Relaxed surfaces of CsHf4Nb4Si8Sb4Te4 (Cmmm)

Miller indices refer to the conventional cell with roughly a = 5.1 Å, b = 42.1 Å, c = 5.1 Å. A slab's termination, or an adsorbate's site, needn't be the most stable one. Unless it was free, the lattice is the bulk crystal's, which may come from another functional.

A (041) slab (3 Cs, 12 Hf, 12 Nb, 12 Sb, 24 Si and 12 Te atoms), relaxed in r2SCAN+rVV10:
75
Lattice="5.1565 0 0 -2.5782 23.414 0 0 0 29.4735" pbc="T T F"
Te 2.578 3.006 8.105
Sb 2.578 9.595 8.205
Hf 0 4.169 8.503
Si 1.286 6.484 8.607
Si 3.871 6.484 8.607
Nb 0 8.706 8.936
Te 2.578 19.361 8.885
Sb 2.578 12.607 9.217
Nb 0 13.664 9.36
Si -1.273 15.867 9.503
Si 1.273 15.867 9.503
Hf 0 18.285 9.715
Cs 2.578 23.277 9.651
Sb 0 10.964 10.498
Hf 2.578 5.063 10.567
Si 1.28 7.472 10.885
Si 3.877 7.472 10.885
Nb 2.578 9.803 11.091
Te 0 3.625 11.217
Te 0 20.75 11.272
Nb 2.578 14.704 11.519
Si -1.278 17.035 11.749
Si 1.278 17.035 11.749
Hf 2.578 19.468 11.889
Sb 0 13.65 12.073
Sb 2.578 12.01 12.789
Hf 0 6.17 12.939
Si 1.293 8.596 13.151
Si 3.864 8.596 13.151
Nb 0 10.925 13.407
Te 2.578 4.872 13.518
Te 2.578 21.944 13.56
Nb 0 15.893 13.823
Si -1.295 18.223 14.025
Si 1.295 18.223 14.025
Hf 0 20.657 14.237
Sb 2.578 14.807 14.313
Cs 0 2.271 14.737
Hf 2.578 7.3 15.236
Sb 0 13.149 15.161
Si 1.283 9.733 15.449
Si 3.873 9.733 15.449
Nb 2.578 12.063 15.651
Te 0 6.013 15.914
Te 0 23.085 15.955
Nb 2.578 17.031 16.067
Si -1.286 19.36 16.323
Si 1.286 19.36 16.323
Hf 2.578 21.786 16.534
Sb 0 15.947 16.684
Sb 2.578 14.307 17.401
Hf 0 8.488 17.585
Si 1.3 10.921 17.725
Si 3.857 10.921 17.725
Nb 0 13.252 17.955
Te 2.578 7.207 18.202
Te 0 0.917 18.257
Nb 0 18.153 18.382
Si -1.299 20.484 18.588
Si 1.299 20.484 18.588
Hf 0 22.893 18.907
Sb 2.578 16.993 18.975
Cs 0 4.679 19.822
Hf 2.578 9.672 19.759
Si -1.306 12.089 19.97
Si 1.306 12.089 19.97
Nb 2.578 14.292 20.114
Sb 0 15.349 20.257
Nb 2.578 19.251 20.537
Te 0 8.596 20.589
Si -1.292 21.472 20.867
Si 1.292 21.472 20.867
Hf 0 0.373 20.97
Sb 0 18.362 21.268
Te 2.578 1.537 21.368
